Relaxed point defects in PdSi (Pnma)

Each is one defect in a periodic cell, named by the atoms that it adds and removes. Nearby atoms may have rearranged, and its site needn't be the most stable one. Unless it was free, the lattice is the bulk crystal's, which may come from another functional.

Ag in place of one Si atom (AgPd32Si31), relaxed in r2SCAN:
64
Lattice="-5.582 6.9017 -6.1317 5.582 6.9017 -6.1317 0 13.8034 -24.5268" pbc="T T T"
Pd -2.807 23.274 -32.571
Pd 2.774 23.311 -32.571
Pd -0.008 23.323 -31.853
Si -1.752 21.57 -31.148
Si 3.757 21.57 -31.147
Pd 0.077 21.57 -29.512
Si -0.981 19.896 -28.008
Si -4.6 18.188 -27.151
Si 0.998 18.141 -27.144
Pd -2.741 19.728 -26.368
Pd 2.77 19.848 -26.416
Pd -0.013 16.413 -25.727
Pd 0.015 19.86 -25.686
Si -1.782 18.077 -24.944
Si 3.727 18.064 -24.945
Si -3.755 16.391 -24.093
Si 1.781 16.356 -24.077
Pd -0.039 14.667 -23.46
Pd 0.022 18.122 -23.356
Pd 2.919 14.667 -22.754
Pd -2.761 14.668 -22.64
Si -0.926 12.978 -21.863
Si 4.6 16.342 -21.877
Si -0.925 16.359 -21.863
Si -4.569 14.669 -21.012
Si 0.982 18.049 -21.02
Ag 0.969 14.669 -20.936
Pd -2.812 16.391 -20.285
Pd 2.842 16.511 -20.236
Pd -0.128 12.751 -19.437
Pd -0.129 16.586 -19.436
Si -1.763 14.669 -18.852
Si 3.738 14.669 -18.892
Si 1.783 12.925 -17.968
Si -3.763 12.949 -17.936
Pd 0.018 11.131 -17.169
Pd 0.021 14.668 -17.227
Pd -2.78 11.192 -16.51
Pd 2.822 11.209 -16.5
Si -0.975 12.921 -15.793
Si 4.596 12.944 -15.791
Si 0.998 11.196 -14.881
Si 0.978 14.668 -14.9
Pd -2.808 12.927 -14.176
Pd 2.776 12.964 -14.177
Pd -0.013 12.923 -13.465
Pd 0.016 9.479 -13.423
Si -1.782 11.26 -12.681
Si 3.728 11.273 -12.682
Si -3.799 9.51 -11.836
Si 1.819 9.486 -11.805
Pd -0.008 7.767 -11.094
Pd 0.021 11.217 -11.092
Pd -2.789 7.767 -10.395
Pd 2.814 7.767 -10.368
Si -0.986 9.492 -9.659
Si 0.982 7.767 -8.761
Pd -0.008 6.013 -7.327
Si 1.828 6.043 -5.698
Si -3.8 6.078 -5.684
Pd 0.017 4.401 -4.905
Pd -2.78 4.34 -4.247
Pd 2.822 4.324 -4.236
Si -0.975 2.611 -3.529
